Relaxed point defects in BaCa2O3 (P-3m1)

Each is one defect in a periodic cell, named by the atoms that it adds and removes. Nearby atoms may have rearranged, and its site needn't be the most stable one. Unless it was free, the lattice is the bulk crystal's, which may come from another functional.

C in place of one O atom (Ba9CCa18O26, charge +2), loosely relaxed in r2SCAN:
54
Lattice="-10.6388 0 0 -5.3194 -9.2134 0 -5.3194 3.0711 8.8393" pbc="T T T"
Ba -5.355 -3.078 0.049
Ba -10.714 0.047 0.145
Ba -12.49 -8.937 0.507
O -8.874 -5.006 1.622
O -7.107 -8.219 1.727
O -12.429 -5.178 1.745
O -5.37 -5.058 1.709
O -10.64 -2.069 1.674
O -3.556 -2.084 1.724
O -7.116 -2.005 1.734
O -10.55 -8.157 1.791
O -14.37 -8.092 1.877
Ca -10.661 -4.107 3.029
Ca -7.124 -4.075 3.028
Ca -12.433 -1.139 2.996
Ca -8.888 -7.151 3.064
Ca -16.005 -7.094 3.093
Ca -12.468 -7.055 3.146
Ca -14.19 -4.109 3.071
Ca -8.929 -1.076 3.104
Ca -5.295 -1.066 3.066
O -7.147 -6.133 4.395
O -12.418 -3.095 4.39
O -8.884 -3.089 4.402
O -5.348 -3.075 4.408
O -10.621 -0.11 4.366
O -7.143 -0.014 4.373
O -3.616 -0.027 4.408
O -10.617 -6.17 4.467
O -14.226 -6.136 4.472
Ca -12.383 0.732 5.446
Ca -5.497 0.921 5.628
Ca -16.008 -5.005 5.718
Ca -8.833 -4.997 5.69
Ca -7.122 -2.055 5.745
Ca -8.874 0.949 5.681
Ca -12.409 -5.138 5.794
Ca -14.205 -2.088 5.759
Ca -10.658 -2.105 5.761
O -12.431 -1.1 7.042
O -10.596 -4.189 7.106
O -14.215 -4.139 7.09
O -17.778 -4.049 7.071
O -15.936 -0.962 7.07
O -8.901 -0.994 7.068
O -7.063 1.992 7.077
C -11.2 2.102 7.227
O -12.482 1.943 7.294
Ba -15.954 -3.061 8.78
Ba -12.446 -3.08 8.8
Ba -8.917 -3.016 8.785
Ba -7.101 -0.044 8.796
Ba -14.134 0.052 8.792
Ba -8.883 3.032 8.82

C in place of one O atom (Ba9CCa18O26, charge +4), loosely relaxed in r2SCAN:
54
Lattice="-10.6388 0 0 -5.3194 -9.2134 0 -5.3194 3.0711 8.8393" pbc="T T T"
Ba -10.639 -6.151 0.012
Ba -7.107 -6.156 0.003
Ba -5.322 -3.084 0.043
Ba -1.778 -3.066 0.006
Ba -7.109 0.002 0.046
Ba -0.012 0 0.007
Ba -3.541 0.009 0.792
O -14.185 -8.242 1.637
O -12.371 -5.09 1.642
O -5.374 -5.092 1.629
O -8.868 -5.15 1.735
O -10.664 -2.032 1.735
O -7.079 -2.039 1.733
O -10.757 -8.14 1.807
O -7 -8.139 1.832
O -3.56 -2.169 1.807
Ca -10.601 -4.071 3.02
Ca -7.137 -4.076 3.021
Ca -8.872 -1.072 3.023
Ca -15.948 -7.157 3.062
Ca -12.429 -7.154 3.061
Ca -14.178 -4.114 3.056
Ca -8.872 -7.024 3.153
Ca -12.293 -1.101 3.153
Ca -5.447 -1.099 3.156
O -14.177 -6.138 4.376
O -8.867 -3.073 4.404
O -3.566 -0.017 4.352
O -17.732 -6.175 4.461
O -10.637 -6.166 4.453
O -15.952 -3.072 4.451
O -12.43 -3.062 4.453
O -10.668 0.016 4.464
O -7.09 0.005 4.453
Ca -16.106 -5.035 5.589
Ca -12.238 -5.024 5.595
Ca -8.868 0.855 5.588
Ca -14.198 -1.944 5.666
Ca -12.556 0.938 5.651
Ca -5.231 0.954 5.663
Ca -8.862 -5.101 5.807
Ca -10.619 -2.056 5.804
Ca -7.122 -2.066 5.8
C -14.258 -6.181 6.916
O -14.189 -4.865 7.106
O -17.674 -4.147 7.097
O -10.674 -4.117 7.097
O -15.951 -1.024 7.077
O -12.44 -1.018 7.082
O -8.88 -0.951 7.097
O -14.196 2.013 7.079
O -7.776 2.416 7.112
Ba -8.861 -3.066 8.803
Ba -14.19 -0.007 8.828

C in place of one O atom (Ba9CCa18O26, charge -1, atomic moments summing to 0.5 μB), relaxed in r2SCAN:
54
Lattice="-10.6388 0 0 -5.3194 -9.2134 0 -5.3194 3.0711 8.8393" pbc="T T T"
Ba -14.189 -6.163 0.014
Ba -7.087 -6.162 0.015
Ba -5.311 -3.171 0.021
Ba -10.638 0.002 0.005
O -12.402 -5.122 1.703
O -8.877 -5.122 1.702
O -10.637 -2.029 1.712
O -10.639 -8.179 1.786
O -14.218 -8.146 1.831
O -7.065 -8.147 1.828
O -5.322 -5.145 1.836
O -7.113 -2.071 1.757
O -3.521 -2.072 1.756
Ca -10.637 -4.104 3.04
Ca -5.319 -1.026 3.016
Ca -15.959 -7.157 3.113
Ca -12.407 -7.167 3.065
Ca -8.87 -7.167 3.065
Ca -14.176 -4.095 3.075
Ca -7.099 -4.094 3.075
Ca -12.408 -1.023 3.068
Ca -8.868 -1.023 3.067
O -14.159 -6.118 4.44
O -10.639 -6.12 4.401
O -7.119 -6.118 4.44
O -12.389 -3.072 4.395
O -8.888 -3.071 4.395
O -5.319 -3.042 4.41
O -10.639 -0.016 4.447
O -7.098 -0.001 4.411
O -3.54 -0.001 4.41
Ca -15.957 -5.051 5.739
Ca -12.451 1.002 5.735
Ca -8.825 1.001 5.732
Ca -5.318 1.018 5.741
Ca -12.404 -5.115 5.751
Ca -8.873 -5.115 5.751
Ca -10.638 -2.051 5.757
Ca -14.178 -2.044 5.75
Ca -7.098 -2.044 5.75
O -10.639 -4.097 7.111
O -17.803 -4.016 7.06
O -14.112 -4.019 7.061
O -15.955 -1.048 7.109
O -12.424 -1.041 7.083
O -8.849 -1.037 7.082
O -14.241 2.019 7.053
O -7.04 2.017 7.053
C -10.646 2.201 7.359
Ba -15.956 -3.215 8.784
Ba -14.178 -0.023 8.808
Ba -7.085 -0.027 8.809
Ba -12.512 3.058 8.819
Ba -8.764 3.051 8.819

C in place of one O atom (Ba9CCa18O26, charge +1, atomic moments summing to 1.7 μB), relaxed in r2SCAN:
54
Lattice="-10.6388 0 0 -5.3194 -9.2134 0 -5.3194 3.0711 8.8393" pbc="T T T"
Ba -5.319 -3.135 0.147
Ba -7.151 0.033 0.149
Ba -3.487 0.034 0.15
O -10.637 -8.189 1.747
O -3.543 -2.049 1.749
O -14.186 -8.187 1.759
O -7.089 -8.19 1.756
O -12.415 -5.121 1.753
O -8.86 -5.121 1.753
O -5.315 -5.119 1.757
O -10.638 -2.043 1.754
O -7.09 -2.047 1.75
Ca -15.958 -7.163 3.117
Ca -12.397 -7.128 3.092
Ca -8.876 -7.128 3.091
Ca -14.144 -4.101 3.092
Ca -10.639 -4.095 3.099
Ca -7.131 -4.102 3.089
Ca -12.385 -1.053 3.09
Ca -8.89 -1.054 3.089
Ca -5.316 -1.023 3.112
O -17.731 -6.141 4.44
O -14.181 -6.143 4.437
O -10.636 -6.148 4.434
O -12.413 -3.067 4.435
O -8.861 -3.069 4.435
O -5.318 -3.055 4.417
O -10.636 0.001 4.443
O -7.074 -0.011 4.417
O -3.558 -0.008 4.419
Ca -15.956 -4.97 5.698
Ca -12.538 0.949 5.698
Ca -8.733 0.948 5.695
Ca -12.422 -5.128 5.791
Ca -8.854 -5.127 5.792
Ca -14.18 -2.05 5.777
Ca -7.095 -2.051 5.777
Ca -10.637 -2.036 5.792
Ca -5.318 1.026 5.776
O -17.71 -4.105 7.108
O -14.201 -4.103 7.108
O -10.637 -4.096 7.128
O -15.958 -1.025 7.1
O -12.412 -1.004 7.11
O -8.863 -1.004 7.109
O -14.167 2.034 7.109
C -10.635 2.048 7.058
O -7.106 2.035 7.109
Ba -15.957 -3.064 8.836
Ba -12.417 -3.066 8.829
Ba -8.857 -3.067 8.827
Ba -17.725 -0.003 8.834
Ba -14.189 -0.003 8.836
Ba -15.956 3.064 8.834

C in place of one O atom (Ba9CCa18O26, charge +3, atomic moments summing to 0.6 μB), loosely relaxed in r2SCAN:
54
Lattice="-10.6388 0 0 -5.3194 -9.2134 0 -5.3194 3.0711 8.8393" pbc="T T T"
Ba -5.312 -3.055 0.015
Ba -7.077 0.005 0.029
Ba -3.551 0.008 0.798
O -14.177 -8.265 1.613
O -12.357 -5.087 1.629
O -5.385 -5.074 1.609
O -8.866 -5.142 1.746
O -10.657 -2.037 1.747
O -7.076 -2.036 1.74
O -10.775 -8.109 1.83
O -6.96 -8.118 1.814
O -3.547 -2.201 1.819
Ca -15.937 -7.151 3.039
Ca -12.436 -7.139 3.042
Ca -14.176 -4.123 3.04
Ca -10.618 -4.082 3.035
Ca -7.125 -4.085 3.028
Ca -8.873 -1.058 3.03
Ca -8.876 -7.023 3.143
Ca -12.291 -1.101 3.138
Ca -5.446 -1.096 3.154
O -14.174 -6.135 4.264
O -8.864 -3.072 4.405
O -3.564 -0.009 4.358
O -17.722 -6.169 4.46
O -10.645 -6.155 4.462
O -15.949 -3.072 4.455
O -12.432 -3.069 4.462
O -10.659 0.022 4.461
O -7.087 0.002 4.454
Ca -16.035 -5.066 5.61
Ca -12.337 -5.077 5.64
Ca -12.546 0.945 5.646
Ca -8.855 0.923 5.605
Ca -14.194 -1.945 5.66
Ca -5.242 0.967 5.661
Ca -8.863 -5.098 5.796
Ca -10.621 -2.059 5.792
Ca -7.124 -2.069 5.791
C -14.331 -6.25 7.067
O -17.693 -4.133 7.091
O -10.667 -4.11 7.09
O -15.939 -1.013 7.065
O -12.44 -1.005 7.074
O -8.88 -0.978 7.09
O -14.18 2.011 7.073
O -14.228 -4.846 7.2
O -7.733 2.372 7.185
Ba -15.938 -3.088 8.816
Ba -12.446 -3.104 8.806
Ba -8.868 -3.069 8.817
Ba -14.191 -0.001 8.836
Ba -7.101 0.03 8.814
Ba -5.364 3.059 8.809
